Relaxed crystal structures

Mn8Co3Ni5 (Pm-3m), relaxed in r2SCAN:
{"group": "Pm-3m", "cell": {"a": 5.783}, "sites": [["Mn", "8g", 0.2484, 0.2484, 0.2484], ["Ni", "1a", 0, 0, 0], ["Ni", "1b", 0.5, 0.5, 0.5], ["Ni", "3c", 0, 0.5, 0.5], ["Co", "3d", 0.5, 0, 0]]}

Mn8Co5Pd3 (Pm-3m), relaxed in r2SCAN:
{"group": "Pm-3m", "cell": {"a": 5.923}, "sites": [["Mn", "8g", 0.2571, 0.2571, 0.2571], ["Co", "1a", 0, 0, 0], ["Co", "1b", 0.5, 0.5, 0.5], ["Co", "3c", 0, 0.5, 0.5], ["Pd", "3d", 0.5, 0, 0]]}

Mn8Co3Ni2Pd3 (Pm-3m), relaxed in r2SCAN:
{"group": "Pm-3m", "cell": {"a": 5.952}, "sites": [["Mn", "8g", 0.2566, 0.2566, 0.2566], ["Ni", "1a", 0, 0, 0], ["Ni", "1b", 0.5, 0.5, 0.5], ["Co", "3c", 0, 0.5, 0.5], ["Pd", "3d", 0.5, 0, 0]]}

Mn8Ni5Rh3 (Pm-3m), relaxed in r2SCAN:
{"group": "Pm-3m", "cell": {"a": 5.937}, "sites": [["Mn", "8g", 0.2521, 0.2521, 0.2521], ["Ni", "1a", 0, 0, 0], ["Ni", "1b", 0.5, 0.5, 0.5], ["Ni", "3c", 0, 0.5, 0.5], ["Rh", "3d", 0.5, 0, 0]]}

Mn8Co3Ni3Cu2 (Pm-3m), relaxed in r2SCAN:
{"group": "Pm-3m", "cell": {"a": 5.84}, "sites": [["Mn", "8g", 0.2501, 0.2501, 0.2501], ["Cu", "1a", 0, 0, 0], ["Cu", "1b", 0.5, 0.5, 0.5], ["Ni", "3c", 0, 0.5, 0.5], ["Co", "3d", 0.5, 0, 0]]}

Mn8Co3Ni3Pt2 (Pm-3m), relaxed in r2SCAN:
{"group": "Pm-3m", "cell": {"a": 5.912}, "sites": [["Mn", "8g", 0.2489, 0.2489, 0.2489], ["Pt", "1a", 0, 0, 0], ["Pt", "1b", 0.5, 0.5, 0.5], ["Ni", "3c", 0, 0.5, 0.5], ["Co", "3d", 0.5, 0, 0]]}

Mn8Fe3Ni5 (Pm-3m), relaxed in r2SCAN:
{"group": "Pm-3m", "cell": {"a": 5.778}, "sites": [["Mn", "8g", 0.2481, 0.2481, 0.2481], ["Ni", "1a", 0, 0, 0], ["Ni", "1b", 0.5, 0.5, 0.5], ["Ni", "3c", 0, 0.5, 0.5], ["Fe", "3d", 0.5, 0, 0]]}
